Relaxed crystal structures

BaMgZnSb2 (P3m1), relaxed in r2SCAN:
{"group": "P3m1", "cell": {"a": 4.681, "c": 8.104}, "sites": [["Ba", "1a", 0, 0, 0], ["Mg", "1b", "1/3", "2/3", 0.619], ["Zn", "1c", "2/3", "1/3", 0.3745], ["Sb", "1b", "1/3", "2/3", 0.2707], ["Sb", "1c", "2/3", "1/3", 0.7217]]}

BaMg2BiSb (P3m1), relaxed in r2SCAN:
{"group": "P3m1", "cell": {"a": 4.832, "c": 8.249}, "sites": [["Ba", "1a", 0, 0, 0], ["Mg", "1b", "1/3", "2/3", 0.6171], ["Mg", "1c", "2/3", "1/3", 0.3718], ["Sb", "1b", "1/3", "2/3", 0.2665], ["Bi", "1c", "2/3", "1/3", 0.7304]]}

BaSrZn4P4 (P-3m1), relaxed in r2SCANh:
{"group": "P-3m1", "cell": {"a": 4.11, "c": 14.543}, "sites": [["Ba", "1a", 0, 0, 0], ["Sr", "1b", 0, 0, 0.5], ["Zn", "2d", "1/3", "2/3", 0.3199], ["Zn", "2d", "1/3", "2/3", 0.8064], ["P", "2d", "1/3", "2/3", 0.1477], ["P", "2d", "1/3", "2/3", 0.6339]]}

BaMgZnP2 (P3m1), relaxed in r2SCANh:
{"group": "P3m1", "cell": {"a": 4.259, "c": 7.501}, "sites": [["Ba", "1a", 0, 0, 0], ["Mg", "1b", "1/3", "2/3", 0.6137], ["Zn", "1c", "2/3", "1/3", 0.3749], ["P", "1b", "1/3", "2/3", 0.274], ["P", "1c", "2/3", "1/3", 0.7112]]}

BaCdZnP2 (P3m1), relaxed in r2SCAN:
{"group": "P3m1", "cell": {"a": 4.301, "c": 7.511}, "sites": [["Ba", "1a", 0, 0, 0], ["Cd", "1b", "1/3", "2/3", 0.6252], ["Zn", "1c", "2/3", "1/3", 0.3712], ["P", "1b", "1/3", "2/3", 0.2735], ["P", "1c", "2/3", "1/3", 0.7198]]}

BaMg2BiSb (P2/m), relaxed in r2SCAN:
{"group": "P2/m", "cell": {"a": 8.251, "b": 4.831, "c": 8.37, "beta": 90.01}, "sites": [["Ba", "1a", 0, 0, 0], ["Ba", "1f", 0, 0.5, 0.5], ["Mg", "2m", 0.379, 0, 0.6633], ["Mg", "2n", 0.3757, 0.5, 0.1703], ["Sb", "2m", 0.2693, 0, 0.3337], ["Bi", "2n", 0.2668, 0.5, 0.8332]]}
